Relaxed point defects in Cs4TaIn5Se12 (I-42m)

Each is one defect in a periodic cell, named by the atoms that it adds and removes. Nearby atoms may have rearranged, and its site needn't be the most stable one. Unless it was free, the lattice is the bulk crystal's, which may come from another functional.

One Se vacancy (Cs12In15Se35Ta3, charge +2), relaxed in r2SCAN:
65
Lattice="4.4747 -4.4747 -10.0429 -4.4747 4.4747 -10.0429 17.8986 8.9493 0" pbc="T T T"
Se 16.563 7.609 -18.848
Se 1.423 1.418 -18.676
Se 5.872 3.104 -18.361
Se 11.985 5.812 -18.331
Cs 8.895 4.501 -17.043
In 0.02 0.014 -16.948
In 13.387 4.43 -16.694
In 4.501 4.505 -16.667
Se 19.099 7.361 -15.282
Se 16.312 10.149 -15.287
Se 7.559 1.419 -15.162
Se 10.39 7.564 -15.115
Se 3.095 3.094 -14.874
Se 5.927 5.928 -14.936
Se 14.968 6.011 -14.939
Se 12.161 3.202 -14.763
In 16.868 7.922 -14.091
In 8.914 8.917 -13.368
In 4.544 4.536 -13.304
In 13.594 4.632 -13.209
Cs 4.59 0.105 -13.058
Cs 0.104 4.589 -13.058
Cs 13.215 9.115 -13.044
Cs 9.033 4.501 -12.935
Se 7.555 -1.396 -11.734
Se 10.358 1.409 -11.722
Se 16.187 7.243 -11.732
Se 7.505 7.505 -11.721
Se 3.189 -3.002 -11.565
Se -3.004 3.191 -11.571
Se 10.294 10.297 -11.643
Se 5.9 3.146 -11.445
Se 14.941 3.221 -11.39
Se 3.15 5.892 -11.443
Se 12.178 5.983 -11.396
In 8.961 0.013 -10.027
Ta 4.528 4.521 -10.016
Ta 13.557 4.603 -9.973
In 8.873 8.871 -10.001
In 17.364 8.423 -9.849
Se 3.129 3.122 -8.623
Se 12.166 3.214 -8.595
Se 5.885 5.878 -8.556
Se 14.906 5.956 -8.477
Se 19.267 7.548 -8.443
Se 16.488 10.326 -8.444
Se 7.574 1.399 -8.318
Se 10.292 7.505 -8.292
Cs 17.878 4.369 -7.158
Cs 13.32 8.926 -7.153
Cs 4.539 0.043 -7.115
Cs 0.052 4.54 -7.115
Cs 8.98 4.42 -6.998
In 0.079 0.089 -6.689
In 4.497 4.488 -6.73
In 13.485 4.537 -6.664
Se 5.899 3.077 -5.117
Se 12.036 5.916 -5.073
Se 1.503 1.51 -5.01
Se 16.581 7.639 -4.96
In 0.105 0.113 -3.364
In 4.497 4.494 -3.36
Cs 13.588 8.746 -2.999
Cs 8.973 4.554 -2.891
Ta 0.073 0.072 -0.1

One Ta vacancy (Cs12In15Se36Ta2, charge -5), loosely relaxed in r2SCAN:
65
Lattice="4.4747 -4.4747 -10.0429 -4.4747 4.4747 -10.0429 17.8986 8.9493 0" pbc="T T T"
Se 5.87 3.047 -18.531
Se 12.023 5.9 -18.531
Se 1.655 1.652 -17.864
Se 16.24 7.294 -17.86
Cs 8.948 4.479 -17.2
In 17.899 8.947 -16.666
Se 2.657 2.651 -15.684
Se 15.24 6.29 -15.681
Se 7.663 1.533 -15.25
Se 10.231 7.415 -15.253
Se 12.181 3.242 -15.088
Se 5.71 5.704 -15.086
Se 1.413 -1.402 -14.96
Se -1.392 1.403 -14.949
In 4.068 4.069 -13.567
In 13.825 4.874 -13.571
In 0.017 -0.002 -13.244
Cs 8.948 4.478 -13.088
Cs 4.334 -0.193 -12.937
Cs -0.2 4.32 -12.924
Cs 18.094 4.625 -12.932
Cs 13.584 9.152 -12.92
Se 7.618 -1.34 -11.904
Se 10.286 10.287 -11.905
Se 10.408 1.458 -11.803
Se 7.489 7.497 -11.806
Se 16.498 7.537 -11.552
Se 2.977 -2.968 -11.475
Se 1.425 1.41 -11.547
Se -2.986 2.993 -11.457
Se 5.758 3.089 -11.525
Se 14.811 3.19 -11.53
Se 3.085 5.758 -11.527
Se 12.142 5.863 -11.529
In 8.961 0.005 -10.155
In 8.937 8.947 -10.157
Ta 13.373 4.423 -10.089
Ta 4.526 4.529 -10.086
In 0.013 -0.008 -9.868
Se 11.941 2.995 -8.711
Se 5.957 5.96 -8.71
Se 3.191 3.19 -8.561
Se 14.71 5.76 -8.566
Se 7.533 1.389 -8.484
Se 10.36 7.559 -8.485
Se 1.382 -1.38 -8.157
Se -1.368 1.367 -8.167
Cs 8.951 4.476 -7.161
Cs 4.305 0.098 -6.979
Cs 0.096 4.295 -6.984
Cs 17.798 4.649 -6.973
Cs 13.598 8.852 -6.982
In 8.843 -0.118 -6.816
In 13.286 4.34 -6.831
In 4.614 4.614 -6.828
In 9.05 9.065 -6.817
In 0.004 -0.003 -6.397
Se 6.013 3.189 -5.21
Se 11.885 5.764 -5.213
Se 1.426 1.421 -4.77
Se 16.481 7.527 -4.767
In 13.35 4.41 -3.473
In 4.55 4.545 -3.47
Cs 8.949 4.475 -3.05
In -0.001 0.008 -2.784

One Ta vacancy (Cs12In15Se36Ta2, charge -4, atomic moments summing to 0.6 μB), loosely relaxed in r2SCAN:
65
Lattice="4.4747 -4.4747 -10.0429 -4.4747 4.4747 -10.0429 17.8986 8.9493 0" pbc="T T T"
Se 5.863 3.042 -18.543
Se 12.037 5.908 -18.542
Se 1.637 1.633 -17.789
Se 16.263 7.316 -17.789
Cs 8.948 4.476 -17.232
In 0.001 -0.001 -16.632
Se 2.726 2.721 -15.542
Se 15.171 6.226 -15.539
Se 7.652 1.522 -15.276
Se 10.243 7.426 -15.279
Se 12.157 3.218 -15.105
Se 5.74 5.732 -15.104
Se 1.434 -1.433 -14.9
Se -1.423 1.427 -14.89
In 4.14 4.135 -13.583
In 13.758 4.812 -13.585
In 0.009 -0.007 -13.256
Cs 8.949 4.475 -13.116
Cs 4.325 -0.25 -12.801
Cs -0.261 4.307 -12.774
Cs 18.155 4.631 -12.796
Cs 13.592 9.217 -12.771
Se 7.621 -1.335 -11.928
Se 10.28 10.282 -11.93
Se 10.407 1.456 -11.822
Se 7.49 7.495 -11.823
Se 1.424 1.406 -11.563
Se 5.752 3.075 -11.562
Se 14.824 3.2 -11.568
Se 3.073 5.749 -11.567
Se 12.15 5.879 -11.565
Se 16.492 7.53 -11.563
Se 3.28 -3.27 -11.237
Se -3.301 3.307 -11.215
In 8.968 0.009 -10.172
In 8.931 8.942 -10.173
Ta 13.393 4.444 -10.118
Ta 4.505 4.508 -10.117
In 0.011 -0.01 -9.901
Se 11.961 3.013 -8.752
Se 5.935 5.941 -8.75
Se 3.173 3.172 -8.59
Se 14.728 5.777 -8.591
Se 7.531 1.378 -8.497
Se 10.37 7.571 -8.5
Se 1.402 -1.399 -8.223
Se -1.388 1.387 -8.232
Cs 8.949 4.477 -7.195
Cs 4.353 0.095 -6.953
Cs 0.095 4.341 -6.961
Cs 13.552 8.857 -6.96
In 13.295 4.348 -6.858
In 4.602 4.603 -6.856
Cs 17.805 4.603 -6.949
In 8.855 -0.108 -6.825
In 9.046 9.057 -6.826
In 0.005 -0.002 -6.529
Se 6.001 3.18 -5.238
Se 11.899 5.773 -5.238
Se 1.417 1.411 -4.845
Se 16.491 7.54 -4.842
In 13.343 4.397 -3.499
In 4.555 4.552 -3.497
In -0.002 0.009 -3.091
Cs 8.948 4.475 -3.081

One In vacancy (Cs12In14Se36Ta3, charge -3), loosely relaxed in r2SCAN:
65
Lattice="4.4747 -4.4747 -10.0429 -4.4747 4.4747 -10.0429 17.8986 8.9493 0" pbc="T T T"
Ta 0.001 -0.002 -19.766
Se 5.841 3.075 -18.471
Se 12.058 5.874 -18.47
Se 1.342 1.341 -18.326
Se 16.558 7.606 -18.327
Cs 8.951 4.472 -17.203
In -0.001 0.001 -16.097
Se 7.518 1.344 -15.352
Se 10.376 7.601 -15.352
Se 1.601 -1.602 -15.121
Se -1.604 1.603 -15.123
Se 3.05 3.052 -15.008
Se 12.039 3.086 -15.013
Se 5.859 5.862 -15.011
Se 14.848 5.895 -15.005
In 4.449 4.453 -13.372
In 13.448 4.492 -13.372
Cs 8.947 4.473 -13.069
Cs 4.199 -0.058 -12.979
Cs -0.058 4.201 -12.981
Cs 17.957 4.749 -12.976
Cs 13.697 9.007 -12.978
Se 7.512 -1.438 -11.86
Se 10.285 1.335 -11.903
Se 7.613 7.612 -11.899
Se 10.383 10.386 -11.862
Se 5.812 3.07 -11.545
Se 14.827 3.127 -11.543
Se 3.067 5.816 -11.544
Se 12.082 5.873 -11.545
Se 3.111 -3.111 -11.208
Se 1.614 1.615 -11.173
Se -3.107 3.108 -11.208
Se 16.279 7.332 -11.168
In 8.906 -0.047 -10.165
In 8.992 8.995 -10.164
Ta 4.407 4.41 -10.063
Ta 13.484 4.531 -10.064
In 17.897 8.948 -9.965
Se 2.843 2.845 -9.059
Se 15.045 6.092 -9.054
Se 12.03 3.08 -8.75
Se 5.862 5.864 -8.752
Se 7.552 1.364 -8.431
Se 10.348 7.585 -8.431
Se -1.367 1.367 -8.211
Se 19.264 7.581 -8.213
Cs 8.946 4.476 -7.161
Cs 4.403 -0.023 -7.053
In 4.342 4.343 -7.036
Cs -0.021 4.404 -7.049
Cs 17.919 4.545 -7.049
In 13.549 4.598 -7.034
Cs 13.496 8.97 -7.047
In 8.923 -0.027 -6.73
In 8.976 8.975 -6.729
In 0.001 0 -6.497
Se 5.819 3.042 -5.312
Se 12.074 5.903 -5.312
Se 1.393 1.392 -4.707
Se 16.508 7.557 -4.707
In 4.405 4.402 -3.557
In 13.489 4.544 -3.557
In 0.003 -0.001 -3.039
Cs 8.946 4.471 -3.027

One In vacancy (Cs12In14Se36Ta3, charge -2, atomic moments summing to 0.6 μB), loosely relaxed in r2SCAN:
65
Lattice="4.4747 -4.4747 -10.0429 -4.4747 4.4747 -10.0429 17.8986 8.9493 0" pbc="T T T"
Ta 17.898 8.947 -19.829
Se 5.86 3.081 -18.463
Se 12.041 5.879 -18.458
Se 1.346 1.336 -18.381
Se 16.555 7.603 -18.382
Cs 8.95 4.474 -17.185
In 17.892 8.953 -16.204
Se 1.634 -1.632 -15.26
Se 7.575 1.408 -15.284
Se 10.327 7.536 -15.284
Se 16.306 10.536 -15.16
Se 3.084 3.068 -14.983
Se 12.004 3.054 -15.048
Se 5.892 5.895 -15.048
Se 14.823 5.87 -14.985
In 4.494 4.496 -13.403
In 13.405 4.452 -13.405
Cs 8.948 4.476 -13.128
Cs -0.051 4.205 -12.974
Cs 13.68 9.002 -12.971
Cs 4.225 -0.046 -12.942
Cs 17.938 4.733 -12.948
Se 7.545 -1.422 -11.849
Se 10.338 1.381 -11.842
Se 7.56 7.572 -11.842
Se 10.348 10.369 -11.848
Se 5.895 3.142 -11.553
Se 12.007 5.808 -11.554
Se 14.755 3.058 -11.549
Se 3.139 5.886 -11.549
Se 3.11 -3.112 -11.27
Se 1.589 1.618 -11.269
Se -3.113 3.11 -11.273
Se 16.277 7.365 -11.27
In 0.002 -0.002 -10.158
In 8.927 -0.032 -10.144
Ta 13.368 4.424 -10.111
Ta 4.527 4.522 -10.11
In 8.964 8.983 -10.14
Se 3.132 3.109 -8.767
Se 14.771 5.823 -8.762
Se 11.98 3.033 -8.685
Se 5.915 5.913 -8.685
Se 7.55 1.364 -8.423
Se 10.335 7.571 -8.426
Se 1.349 -1.35 -8.307
Se 16.523 10.322 -8.265
Cs 8.946 4.473 -7.16
Cs -0.008 4.388 -7.06
Cs 13.5 8.964 -7.06
Cs 4.362 -0.059 -7.042
Cs 17.944 4.59 -7.045
In 4.502 4.489 -6.886
In 13.393 4.451 -6.883
In 8.93 -0.024 -6.733
In 8.966 8.97 -6.734
In 0.007 -0.007 -6.57
Se 5.9 3.083 -5.246
Se 11.993 5.861 -5.247
Se 1.387 1.396 -4.772
Se 16.499 7.561 -4.772
In 4.462 4.442 -3.483
In 13.438 4.504 -3.485
In -0.001 -0.001 -3.104
Cs 8.947 4.473 -3.098

One interstitial Se atom (Cs12In15Se37Ta3, charge -2), loosely relaxed in r2SCAN:
67
Lattice="4.4747 -4.4747 -10.0429 -4.4747 4.4747 -10.0429 17.8986 8.9493 0" pbc="T T T"
Ta 17.862 8.897 -19.96
Se 1.555 1.2 -18.612
Se 16.527 7.507 -18.48
Se 5.952 3.077 -18.37
Se 12.038 5.912 -18.359
Cs 8.976 4.572 -17.111
In 0.104 -0.057 -16.749
In 4.562 4.458 -16.682
In 13.415 4.511 -16.666
Se -1.304 1.431 -15.195
Se 1.483 -1.48 -15.124
Se 7.639 1.548 -15.131
Se 10.465 7.621 -15.101
Se 3.134 3.047 -14.948
Se 12.012 3.094 -14.925
Se 5.958 5.896 -14.938
Se 14.822 5.901 -14.91
In 0.053 -0.015 -13.448
In 9.065 0.101 -13.422
In 4.531 4.482 -13.342
In 13.406 4.489 -13.28
Cs 8.985 4.525 -13.031
Cs 17.792 4.454 -13.007
Cs 13.38 8.928 -13.031
Cs 4.559 -0.065 -12.938
Cs -0.045 4.418 -12.879
Se 1.453 1.346 -11.751
Se 16.485 7.562 -11.831
Se 7.695 -1.298 -11.706
Se 10.469 1.502 -11.707
Se 7.568 7.591 -11.727
Se 10.354 10.405 -11.705
Se 14.466 12.054 -11.596
Se 5.923 3.143 -11.485
Se 14.753 3.062 -11.458
Se 3.175 5.918 -11.543
Se 12.013 5.842 -11.438
Se 20.867 5.849 -11.108
Ta 4.499 4.512 -10.073
In 17.851 8.947 -10.099
In 9.099 0.072 -10.024
Ta 13.507 4.562 -10.003
In 8.945 9.004 -10.026
Se 3.015 3.075 -8.884
Se 15.045 6.071 -8.946
Se 5.749 5.762 -8.46
Se 16.339 10.333 -8.505
Se 7.701 1.441 -8.307
Se 12.381 3.425 -8.267
Se 10.306 7.59 -8.326
Se 19.185 7.595 -8.325
Cs 4.621 -0.186 -7.47
Cs 0.085 4.409 -7.054
Cs 18.027 4.45 -7.111
Cs 9.061 4.505 -7.086
Cs 13.314 9 -7.109
In 17.497 8.768 -6.777
In 4.207 4.22 -6.662
In 14.134 5.163 -6.538
Se 15.965 7.065 -5.407
Se 3.054 2.071 -5.305
Se 6.087 3.225 -5.099
Se 12.087 5.972 -5.087
Se 0.73 1.427 -4.961
In 13.443 4.509 -3.366
In 17.128 8.738 -3.282
Cs 9.005 4.51 -3.034

One interstitial Cs atom (Cs13In15Se36Ta3, charge +1), relaxed in r2SCAN:
67
Lattice="4.4747 -4.4747 -10.0429 -4.4747 4.4747 -10.0429 17.8986 8.9493 0" pbc="T T T"
Se 1.378 1.379 -18.663
Se 16.521 7.581 -18.661
Se 5.784 3.193 -18.428
Se 12.122 5.78 -18.44
Cs 8.959 4.479 -17.524
In 0 0.006 -16.799
Se 7.498 1.423 -15.289
Se 10.409 7.555 -15.296
Se 1.413 -1.396 -15.189
Se -1.412 1.412 -15.19
Se 3.035 3.12 -14.978
Se 14.867 5.845 -14.986
Se 12.05 3.025 -14.902
Se 5.844 5.949 -14.885
Cs 8.952 4.491 -13.693
In 0.001 0.011 -13.432
In 8.831 0.079 -13.431
In 9.068 8.9 -13.443
In 4.42 4.492 -13.329
In 13.481 4.47 -13.341
Cs 4.384 -0.007 -13.077
Cs 13.518 8.962 -13.079
Cs 17.97 4.45 -12.995
Cs -0.07 4.521 -12.984
Se 1.373 1.442 -11.758
Se 10.221 1.559 -11.792
Se 7.681 7.415 -11.804
Se 16.536 7.527 -11.754
Se 7.463 -1.274 -11.712
Se 10.437 10.245 -11.719
Se 3.107 -3.094 -11.474
Se 5.837 3.076 -11.53
Se 12.058 5.875 -11.538
Se 14.793 12.047 -11.472
Se 14.844 3.171 -11.424
Se 3.053 5.784 -11.407
In 0.008 0.01 -10.053
Cs 8.951 4.48 -10.057
In 9.048 8.823 -10.053
In 8.856 0.143 -10.044
Ta 4.468 4.395 -10.036
Ta 13.433 4.56 -10.048
Se 3.107 3.015 -8.609
Se 12.045 3.207 -8.599
Se 5.863 5.752 -8.596
Se 14.797 5.95 -8.633
Se 1.41 -1.364 -8.344
Se 7.577 1.588 -8.272
Se 10.325 7.378 -8.281
Se 16.506 10.335 -8.344
Cs 4.496 -0.031 -7.054
Cs -0.009 4.482 -7.124
Cs 17.913 4.49 -7.135
Cs 13.414 8.995 -7.068
In 13.454 4.589 -6.751
In 0.006 0.008 -6.657
In 4.457 4.386 -6.737
In 8.967 8.883 -6.65
In 8.936 0.089 -6.638
Cs 8.953 4.485 -6.369
Se 5.813 3.058 -5.023
Se 12.091 5.917 -5.041
Se 1.408 1.428 -4.897
Se 16.497 7.533 -4.904
In 0.003 0.002 -3.294
Cs 8.942 4.477 -2.462
Ta 0.001 0.004 -0.004

One interstitial Ta atom (Cs12In15Se36Ta4, charge +5), loosely relaxed in r2SCAN:
67
Lattice="4.4747 -4.4747 -10.0429 -4.4747 4.4747 -10.0429 17.8986 8.9493 0" pbc="T T T"
Se 1.484 1.466 -18.706
Se 16.629 7.668 -18.706
Se 5.839 3.04 -18.48
Se 12.02 5.87 -18.349
Cs 8.971 4.539 -17.202
Cs 13.447 8.817 -16.936
In 0.093 0.077 -16.824
In 4.4 4.407 -16.763
Se 1.467 -1.366 -15.214
Se -1.354 1.456 -15.22
Se 7.519 1.161 -15.093
Se 5.837 5.852 -15.08
Se 10.328 7.509 -15.094
Se 11.775 2.827 -14.998
Se 3.019 3.02 -15.019
Se 14.592 5.633 -14.737
In 10.109 1.168 -13.896
In 4.453 4.459 -13.452
In 17.893 8.936 -13.481
In 8.941 8.953 -13.36
In 13.167 4.214 -13.175
Cs 4.196 0.112 -13.006
Cs 0.121 4.18 -13.004
Cs 8.832 4.767 -13.03
Cs 17.811 4.41 -12.808
Cs 13.344 8.856 -12.805
Se 7.734 -1.23 -11.908
Se 16.453 7.51 -11.882
Se 1.353 1.341 -11.665
Se 10.348 10.358 -11.705
Se 5.861 3.106 -11.585
Se 3.106 5.856 -11.572
Se 7.538 7.556 -11.617
Se 3.202 -2.999 -11.517
Se 10.653 1.721 -11.529
Se -2.982 3.177 -11.513
Se 14.657 2.945 -11.382
Se 11.901 5.703 -11.381
Ta 4.484 4.475 -10.189
Ta 4.577 -4.39 -10.068
In 17.778 8.825 -10.131
In 9.234 0.295 -9.954
In 8.974 8.985 -10.014
Ta 13.326 4.37 -9.949
Se 3.066 3.045 -8.792
Se 5.863 5.85 -8.674
Se 14.717 5.758 -8.563
Se 11.965 3.01 -8.486
Se 7.501 1.371 -8.435
Se 19.153 7.385 -8.412
Se 16.35 10.202 -8.404
Se 10.346 7.546 -8.32
Cs 4.349 -0.149 -7.323
Cs -0.123 4.346 -7.321
Cs 9.023 4.497 -7.162
In 4.453 4.408 -7.067
In 17.521 8.559 -6.902
Cs 13.303 8.961 -6.902
In 13.371 4.42 -6.657
In 9.015 9.005 -6.729
Se 11.978 5.858 -5.06
Se 5.662 3.025 -5.038
Se 1.703 1.677 -4.912
Se 16.573 7.61 -4.742
Ta 3.319 3.298 -4.17
In 0.11 0.084 -3.227
Cs 9.223 4.361 -2.99

One interstitial Ta atom (Cs12In15Se36Ta4, charge +4, atomic moments summing to 0.7 μB), loosely relaxed in r2SCAN:
67
Lattice="4.4747 -4.4747 -10.0429 -4.4747 4.4747 -10.0429 17.8986 8.9493 0" pbc="T T T"
Se 1.461 1.442 -18.668
Se 16.608 7.646 -18.688
Se 5.85 3.062 -18.547
Se 12.021 5.867 -18.338
Cs 8.954 4.52 -17.212
In 0.073 0.054 -16.804
In 13.465 4.506 -16.741
Se 1.44 -1.395 -15.196
Se -1.379 1.429 -15.203
Se 3.04 3.04 -15.086
Se 5.858 5.861 -15.109
Se 10.336 7.513 -15.095
Se 7.461 1.038 -14.986
Se 11.86 2.904 -14.971
Se 14.646 5.685 -14.771
In 10.095 1.149 -14.044
In 4.462 4.46 -13.486
In 17.865 8.908 -13.458
In 8.96 8.968 -13.362
In 13.244 4.282 -13.17
Cs 4.162 0.115 -13.019
Cs 0.122 4.154 -13.013
Cs 8.847 4.74 -13.007
Cs 17.838 4.421 -12.858
Cs 13.355 8.881 -12.849
Se 7.562 -1.384 -11.773
Se 16.43 7.486 -11.84
Se 1.327 1.316 -11.666
Se 10.359 10.371 -11.697
Se 10.586 1.651 -11.64
Se 5.85 3.096 -11.618
Se 3.1 5.841 -11.611
Se 7.561 7.573 -11.633
Se 3.186 -3.014 -11.49
Se -3.001 3.164 -11.487
Se 14.7 2.978 -11.375
Se 11.939 5.738 -11.375
Ta 4.522 4.512 -10.205
In 9.131 0.194 -10.106
In 17.775 8.817 -10.103
Ta 4.56 -4.405 -10.045
In 8.98 8.992 -10.003
Ta 13.356 4.395 -9.944
Se 5.949 5.942 -8.825
Se 3.18 3.164 -8.681
Se 7.528 1.385 -8.5
Se 11.989 3.031 -8.496
Se 14.738 5.779 -8.543
Se 19.18 7.409 -8.385
Se 16.379 10.222 -8.376
Se 10.345 7.55 -8.31
Cs 4.392 -0.09 -7.302
Cs -0.07 4.385 -7.301
Cs 9.006 4.481 -7.172
In 4.612 4.596 -7.002
Cs 17.914 4.358 -6.923
In 17.586 8.618 -6.851
Cs 13.319 8.952 -6.931
In 8.909 -0.034 -6.791
In 13.376 4.423 -6.656
Se 11.983 5.863 -5.06
Se 1.579 1.559 -4.927
Se 5.524 2.983 -4.934
Se 16.554 7.588 -4.755
Ta 3.182 3.175 -4.062
In 0.075 0.056 -3.208
Cs 9.199 4.37 -2.966

One interstitial In atom (Cs12In16Se36Ta3, charge +3), loosely relaxed in r2SCAN:
67
Lattice="4.4747 -4.4747 -10.0429 -4.4747 4.4747 -10.0429 17.8986 8.9493 0" pbc="T T T"
Ta 17.877 8.963 -20.035
Se 1.357 1.393 -18.614
Se 16.501 7.592 -18.589
Se 5.701 2.917 -18.512
Se 12.014 5.883 -18.422
Cs 8.849 4.333 -17.374
In 4.142 4.162 -16.944
In -0.011 0.033 -16.744
In 13.394 4.464 -16.708
Se 7.549 1.432 -15.269
Se 10.147 7.563 -15.181
Se 1.391 -1.38 -15.135
Se -1.427 1.439 -15.141
Se 5.923 5.659 -15.145
Se 14.837 5.922 -15.036
Se 3.033 3.028 -14.914
Se 12.021 3.079 -14.945
In -0.007 0.044 -13.386
In 13.456 4.542 -13.393
In 4.454 4.407 -13.323
Cs 4.378 -0.07 -13.002
Cs -0.081 4.42 -13.015
Cs 17.908 4.743 -13.027
Cs 13.627 9.002 -13.042
Cs 9.034 4.278 -12.945
Se 7.456 -1.466 -11.924
Se 7.819 7.84 -11.929
Se 10.243 1.33 -11.73
Se 1.38 1.42 -11.69
Se 16.469 7.583 -11.717
Se 3.122 5.862 -11.57
Se 10.666 10.719 -11.566
Se 5.864 3.069 -11.533
Se 14.864 3.202 -11.529
Se 12.092 5.939 -11.542
Se 20.951 5.836 -11.414
Se 14.75 12.045 -11.423
In 8.784 -0.135 -10.173
Ta 4.483 4.472 -10.115
Ta 13.506 4.605 -10.131
In 17.862 8.972 -10.011
In 9.254 9.278 -9.932
Se 3.1 3.126 -8.692
Se 12.146 3.222 -8.674
Se 5.871 5.852 -8.715
Se 14.913 6.029 -8.714
Se 7.37 1.252 -8.451
Se 10.332 7.557 -8.384
Se 19.172 7.505 -8.319
Se 16.4 10.283 -8.318
Cs 8.809 4.359 -7.285
Cs 4.256 -0.001 -7.056
Cs 17.963 4.495 -7.053
Cs -0.027 4.297 -7.048
In 13.573 4.671 -6.968
Cs 13.4 9.064 -7.04
In 4.478 4.479 -6.821
In 17.753 8.861 -6.636
Se 5.898 3.083 -5.21
Se 11.963 5.684 -5.136
Se 1.247 1.288 -4.872
Se 16.316 7.422 -4.853
In 11.962 3.042 -4.417
In 4.424 4.444 -3.477
In 13.939 5.03 -3.333
In 17.764 8.859 -3.23
Cs 8.74 4.6 -2.843

One interstitial In atom (Cs12In16Se36Ta3, charge +1), relaxed in r2SCAN:
67
Lattice="4.4747 -4.4747 -10.0429 -4.4747 4.4747 -10.0429 17.8986 8.9493 0" pbc="T T T"
Se 1.358 1.355 -18.645
Se 16.479 7.577 -18.64
Se 5.768 3.132 -18.38
Se 12.071 5.899 -18.427
Cs 8.883 4.522 -17.468
In 17.877 8.942 -16.782
In 13.358 4.438 -16.72
In 4.441 4.512 -16.641
Se 7.566 1.381 -15.251
Se 10.318 7.534 -15.339
Se 19.293 7.545 -15.167
Se 16.467 10.352 -15.17
Se 11.991 2.978 -15.002
Se 14.792 5.811 -14.984
Se 3.086 3.098 -14.856
Se 5.897 5.926 -14.901
Cs 8.938 4.382 -13.556
In 9.061 8.928 -13.502
In -0.006 0.014 -13.412
In 8.901 0.049 -13.376
In 13.359 4.422 -13.376
In 4.515 4.506 -13.274
Cs 13.519 8.938 -13.078
Cs 4.442 0.035 -12.966
Cs 17.884 4.5 -13.003
Cs -0.033 4.533 -12.907
Se 10.439 10.338 -11.825
Se 7.5 -1.305 -11.684
Se 1.373 1.438 -11.743
Se 10.256 1.532 -11.725
Se 7.672 7.512 -11.746
Se 16.515 7.549 -11.723
Se 11.919 5.866 -11.598
Se 6.022 3.186 -11.459
Se 20.973 5.851 -11.457
Se 14.76 12.041 -11.461
Se 14.691 3.131 -11.441
Se 3.166 5.827 -11.355
Ta 13.278 4.545 -10.087
In 8.887 5.407 -10.055
In 9.023 9.086 -10.091
In 0.005 0.032 -10.033
In 8.875 0.127 -9.999
Ta 4.608 4.462 -9.99
Ta 22.341 4.469 -10.03
Se 11.842 3.243 -8.655
Se 14.664 5.919 -8.678
Se 3.256 3.048 -8.588
Se 6.011 5.817 -8.54
Se 10.272 7.48 -8.397
Se 1.419 -1.329 -8.327
Se -1.403 1.403 -8.327
Se 7.544 1.505 -8.238
Cs 0.03 4.458 -7.065
Cs 17.864 4.584 -7.126
Cs 13.427 8.995 -7.055
Cs 4.501 -0.047 -6.971
In 13.321 4.538 -6.805
In 4.581 4.402 -6.691
In 0.003 0.032 -6.639
Cs 8.95 4.371 -6.567
Se 12.016 5.901 -5.068
Se 5.891 3.031 -4.98
Se 1.395 1.431 -4.862
Se 16.471 7.549 -4.905
In 17.873 8.955 -3.277
Cs 8.881 4.464 -2.699

One interstitial In atom (Cs12In16Se36Ta3, charge +2, atomic moments summing to 0.7 μB), relaxed in r2SCAN:
67
Lattice="4.4747 -4.4747 -10.0429 -4.4747 4.4747 -10.0429 17.8986 8.9493 0" pbc="T T T"
Ta -0.01 0.022 -20.029
Se 1.373 1.403 -18.615
Se 16.517 7.612 -18.58
Se 5.674 2.872 -18.513
Se 11.977 5.852 -18.42
Cs 8.794 4.361 -17.368
In 4.187 4.153 -16.867
In 0.005 0.049 -16.742
In 13.378 4.457 -16.714
Se 7.545 1.431 -15.261
Se 10.385 7.751 -15.208
Se 1.387 -1.389 -15.138
Se -1.427 1.434 -15.135
Se 5.761 5.492 -15.057
Se 2.88 2.883 -14.982
Se 14.819 5.909 -15.026
Se 12.004 3.072 -14.933
In 0.004 0.045 -13.388
In 13.441 4.524 -13.378
In 4.282 4.223 -13.327
Cs 4.368 -0.1 -13.016
Cs -0.105 4.415 -13.006
Cs 17.904 4.686 -13.027
Cs 13.589 8.987 -13.026
Cs 8.957 4.33 -12.946
Se 7.823 7.877 -12.054
Se 7.449 -1.459 -11.919
Se 10.236 1.333 -11.712
Se 1.392 1.422 -11.69
Se 16.492 7.584 -11.719
Se 3.041 5.77 -11.565
Se 5.776 2.981 -11.513
Se 14.834 3.171 -11.512
Se 12.078 5.917 -11.521
Se 10.645 10.682 -11.508
Se 20.962 5.841 -11.411
Se 14.761 12.045 -11.411
In 8.778 -0.142 -10.144
Ta 4.418 4.409 -10.109
Ta 13.536 4.63 -10.105
In -0.013 0.017 -10.007
In 9.129 9.173 -10.004
Se 15.003 6.103 -8.817
Se 5.821 5.819 -8.75
Se 3.058 3.085 -8.638
Se 12.238 3.333 -8.537
Se 7.38 1.222 -8.412
Se 10.295 7.542 -8.388
Se 19.213 7.518 -8.313
Se 16.441 10.295 -8.313
Cs 8.835 4.35 -7.295
Cs 17.971 4.468 -7.084
Cs 13.385 9.081 -7.094
Cs 4.301 -0.005 -7.024
Cs -0.032 4.314 -7.016
In 13.74 4.86 -6.913
In 4.462 4.471 -6.816
In 17.801 8.881 -6.628
Se 5.893 3.089 -5.201
Se 12.213 6.048 -5.16
Se 1.295 1.319 -4.866
Se 16.379 7.461 -4.849
In 11.934 3.117 -4.676
In 4.425 4.455 -3.461
In 13.958 5.058 -3.362
In 17.803 8.884 -3.226
Cs 8.759 4.528 -2.867
